Relaxed crystal structures

Er2GeO5 (C2/c), relaxed in HSE06:
{"group": "C2/c", "cell": {"a": 11.306, "b": 11.103, "c": 11.166, "beta": 95.14}, "sites": [["Er", "8f", 0.0151, 0.1407, 0.4301], ["Er", "8f", 0.1512, 0.3528, 0.9364], ["Er", "8f", 0.1809, 0.319, 0.2488], ["Ge", "4e", 0, 0.8619, 0.25], ["Ge", "8f", 0.1667, 0.397, 0.547], ["O", "4e", 0, 0.2374, 0.25], ["O", "8f", 0.0127, 0.0501, 0.6195], ["O", "8f", 0.0392, 0.3089, 0.5442], ["O", "8f", 0.1296, 0.2236, 0.7823], ["O", "8f", 0.1506, 0.4623, 0.1147], ["O", "8f", 0.1665, 0.2093, 0.0764], ["O", "8f", 0.1794, 0.4508, 0.3986], ["O", "8f", 0.2038, 0.1736, 0.3928]]}

Sc2SnO5 (C2/c), relaxed in HSE06:
{"group": "C2/c", "cell": {"a": 11.806, "b": 10.357, "c": 10.421, "beta": 89.81}, "sites": [["Sc", "8f", -0.0035, 0.1359, 0.432], ["Sc", "8f", 0.1699, 0.3621, 0.9407], ["Sc", "8f", 0.163, 0.3154, 0.2489], ["Sn", "4e", 0, 0.8132, 0.25], ["Sn", "8f", 0.1663, 0.3596, 0.5631], ["O", "4e", 0, 0.2371, 0.25], ["O", "8f", -0.003, 0.0506, 0.6147], ["O", "8f", 0.0002, 0.305, 0.5796], ["O", "8f", 0.1652, 0.2602, 0.7442], ["O", "8f", 0.1685, 0.4571, 0.1193], ["O", "8f", 0.1669, 0.2013, 0.0751], ["O", "8f", 0.1645, 0.4501, 0.39], ["O", "8f", 0.1673, 0.1954, 0.4317]]}

Y2SiO5 (C2/c), relaxed in HSE06:
{"group": "C2/c", "cell": {"a": 11.163, "b": 11.081, "c": 11.078, "beta": 97.1}, "sites": [["Y", "8f", 0.0206, 0.1412, 0.4311], ["Y", "8f", 0.1461, 0.3531, 0.9342], ["Y", "8f", 0.1864, 0.3216, 0.2518], ["Si", "4e", 0, 0.8689, 0.25], ["Si", "8f", 0.1667, 0.4023, 0.5487], ["O", "4e", 0, 0.2411, 0.25], ["O", "8f", 0.015, 0.0498, 0.628], ["O", "8f", 0.0489, 0.3156, 0.5422], ["O", "8f", 0.1206, 0.2141, 0.7841], ["O", "8f", 0.1478, 0.4694, 0.1158], ["O", "8f", 0.1664, 0.2102, 0.077], ["O", "8f", 0.1832, 0.4479, 0.4098], ["O", "8f", 0.2125, 0.1659, 0.3895]]}
